Relaxed structures from a DFT study of one N atom on free-standing monolayer h-BN with a single B vacancy

They can include metastable forms, forms that only their symmetry keeps from distorting, and reference structures, such as a clean host or a free molecule. Many lattices were held, and may come from another functional. Learned potentials proposed many of the starting structures, and made any amorphous part.

A sheet (35 B and 37 N atoms), relaxed in r2SCAN+rVV10:
72
Lattice="14.9898 0 0 -7.4949 12.9816 0 0 0 14" pbc="T T F"
N -1.242 3.582 6.74
N 1.239 3.582 6.741
B -0.002 4.315 6.718
N -2.498 5.763 6.723
N -0.002 5.761 6.692
N 2.494 5.763 6.73
B -3.749 6.491 6.745
B -1.25 6.487 6.695
B 1.247 6.487 6.699
N -3.754 7.939 6.726
N -1.253 7.932 6.682
N 1.249 7.933 6.688
N 3.75 7.939 6.739
B -2.503 8.657 6.698
B -0.002 8.655 6.682
B 2.499 8.657 6.708
N -5.015 10.116 6.745
N -2.508 10.101 6.697
N -0.002 10.099 6.69
N 2.504 10.101 6.707
B -3.76 10.824 6.723
B -1.255 10.82 6.703
B 1.251 10.82 6.708
B 3.756 10.824 6.734
N -3.774 12.265 6.745
N -1.258 12.262 6.734
N 1.254 12.262 6.738
B 2.468 0.011 6.825
B 4.981 0 6.762
B 7.493 -0.001 6.755
B 10.005 0 6.768
B 12.518 0.011 6.83
N -0.002 1.395 6.829
N 4.991 1.442 6.81
N 7.493 1.441 6.793
N 9.995 1.441 6.813
B 1.242 2.134 6.823
B 13.744 2.134 6.824
B 3.744 2.163 6.841
B 6.242 2.162 6.81
B 8.744 2.162 6.81
B 11.242 2.163 6.842
N 3.743 3.604 6.809
N 6.243 3.606 6.825
N 8.743 3.606 6.824
N 11.243 3.604 6.806
B 2.49 4.316 6.758
B 4.993 4.327 6.809
B 7.493 4.327 6.826
B 9.993 4.327 6.805
B 12.496 4.316 6.755
N 4.994 5.77 6.794
N 7.493 5.771 6.827
N 9.992 5.77 6.786
B 3.745 6.491 6.755
B 6.243 6.493 6.814
B 8.743 6.493 6.809
N 6.244 7.937 6.818
N 8.742 7.937 6.812
B 5.002 8.666 6.771
B 7.493 8.657 6.847
B 9.984 8.666 6.76
N 5.011 10.116 6.755
B 6.267 10.837 6.832
B 8.719 10.837 6.827
N -6.289 12.284 6.832
N 3.771 12.265 6.753
N 6.285 12.284 6.834
N 2.496 1.443 6.89
N 12.49 1.442 6.892
N 7.493 10.097 6.897
N -0.002 0.001 7.318
